Relaxed crystal structures

Cu2Cr2GeO6 (C2/m), relaxed in r2SCAN+U:
{"group": "C2/m", "cell": {"a": 15.426, "b": 2.892, "c": 6.029, "beta": 107.67}, "sites": [["Ge", "2a", 0, 0, 0], ["Cr", "4i", 0.6653, 0, -0.0053], ["Cu", "4i", 0.1723, 0, 0.4992], ["O", "4i", 0.1277, 0, 0.1743], ["O", "4i", 0.7971, 0, 0.1786], ["O", "4i", 0.4674, 0, 0.1668]]}

Cu8Cr4Ge3O16 (P2/m), relaxed in r2SCAN+U:
{"group": "P2/m", "cell": {"a": 5.008, "b": 5.924, "c": 11.609, "beta": 98.2}, "sites": [["Ge", "1b", 0, 0.5, 0], ["Ge", "2j", 0.5, 0.2357, 0], ["Cr", "1g", 0.5, 0, 0.5], ["Cr", "1h", 0.5, 0.5, 0.5], ["Cr", "2k", 0, 0.2498, 0.5], ["Cu", "2m", 0.7404, 0, 0.2512], ["Cu", "2n", 0.7553, 0.5, 0.2513], ["Cu", "4o", 0.2585, 0.2565, 0.2466], ["O", "2m", 0.6556, 0, 0.092], ["O", "2n", 0.7038, 0.5, 0.0887], ["O", "4o", 0.2155, 0.2769, 0.0842], ["O", "2m", 0.8078, 0, 0.4112], ["O", "2n", 0.8074, 0.5, 0.4114], ["O", "4o", 0.3068, 0.2497, 0.4092]]}

Cu8Cr4Ge7O24 (P2/m), relaxed in r2SCAN+U:
{"group": "P2/m", "cell": {"a": 4.938, "b": 5.789, "c": 15.744, "beta": 95.79}, "sites": [["Ge", "1a", 0, 0, 0], ["Ge", "2n", 0.0597, 0.5, 0.131], ["Ge", "4o", 0.5421, 0.2395, 0.1296], ["Cr", "1g", 0.5, 0, 0.5], ["Cr", "1h", 0.5, 0.5, 0.5], ["Cr", "2k", 0, 0.2498, 0.5], ["Cu", "2m", 0.7636, 0, 0.314], ["Cu", "2n", 0.7854, 0.5, 0.314], ["Cu", "4o", 0.2807, 0.2539, 0.3142], ["O", "2m", 0.3534, 0, 0.0654], ["O", "2n", 0.3708, 0.5, 0.0711], ["O", "4o", 0.8589, 0.25, 0.0681], ["O", "2m", 0.6935, 0, 0.1959], ["O", "2n", 0.7509, 0.5, 0.1922], ["O", "4o", 0.2545, 0.2734, 0.1965], ["O", "2m", 0.8151, 0, 0.4325], ["O", "2n", 0.8148, 0.5, 0.4326], ["O", "4o", 0.3143, 0.2496, 0.4327]]}

Cu8Cr4Ge7O24 (P2/m), relaxed in HSE06:
{"group": "P2/m", "cell": {"a": 4.952, "b": 5.802, "c": 15.662, "beta": 95.77}, "sites": [["Ge", "1a", 0, 0, 0], ["Ge", "2n", 0.0602, 0.5, 0.1315], ["Ge", "4o", 0.5418, 0.2397, 0.1297], ["Cr", "1g", 0.5, 0, 0.5], ["Cr", "1h", 0.5, 0.5, 0.5], ["Cr", "2k", 0, 0.2498, 0.5], ["Cu", "2m", 0.7646, 0, 0.3144], ["Cu", "2n", 0.7844, 0.5, 0.3143], ["Cu", "4o", 0.2806, 0.2538, 0.3146], ["O", "2m", 0.3526, 0, 0.0657], ["O", "2n", 0.3715, 0.5, 0.0718], ["O", "4o", 0.8595, 0.2493, 0.0688], ["O", "2m", 0.6895, 0, 0.1962], ["O", "2n", 0.7516, 0.5, 0.1925], ["O", "4o", 0.2562, 0.2753, 0.197], ["O", "2m", 0.8154, 0, 0.433], ["O", "2n", 0.8148, 0.5, 0.4331], ["O", "4o", 0.3144, 0.2496, 0.4333]]}

Cu8Cr4Ge7O24 (P2/m), relaxed in r2SCAN+U:
{"group": "P2/m", "cell": {"a": 15.232, "b": 5.749, "c": 6.622, "beta": 120}, "sites": [["Ge", "1b", 0, 0.5, 0], ["Ge", "4o", 0.835, 0.2421, -0.0125], ["Ge", "2j", 0.5, 0.2504, 0], ["Cr", "2m", 0.6683, 0, 0.0007], ["Cr", "2n", 0.6692, 0.5, 0.0036], ["Cu", "1c", 0, 0, 0.5], ["Cu", "1f", 0, 0.5, 0.5], ["Cu", "2l", 0.5, 0.2506, 0.5], ["Cu", "4o", 0.8416, 0.252, 0.5028], ["O", "2m", 0.9171, 0, 0.1778], ["O", "2n", 0.9308, 0.5, 0.1766], ["O", "4o", 0.7671, 0.2505, 0.1759], ["O", "2m", 0.59, 0, 0.1658], ["O", "2n", 0.5896, 0.5, 0.1671], ["O", "4o", 0.4302, 0.2499, 0.1761], ["O", "2m", 0.2555, 0, 0.1765], ["O", "2n", 0.2518, 0.5, 0.1585], ["O", "4o", 0.0965, 0.2706, 0.1743]]}

Cu8Cr4Ge7O24 (P-3m1), relaxed in r2SCAN+U:
{"group": "P-3m1", "cell": {"a": 5.734, "c": 15.627}, "sites": [["Ge", "1a", 0, 0, 0], ["Ge", "6i", 0.5043, 0.4957, 0.1296], ["Cr", "1b", 0, 0, 0.5], ["Cr", "3f", 0.5, 0, 0.5], ["Cu", "6i", 0.8315, 0.1685, 0.3133], ["Cu", "2d", "1/3", "2/3", 0.3138], ["O", "6i", 0.1682, 0.8318, 0.0671], ["O", "2d", "1/3", "2/3", 0.9322], ["O", "6i", 0.8223, 0.1777, 0.1952], ["O", "2d", "1/3", "2/3", 0.191], ["O", "6i", 0.8336, 0.1664, 0.4322], ["O", "2d", "1/3", "2/3", 0.4325]]}
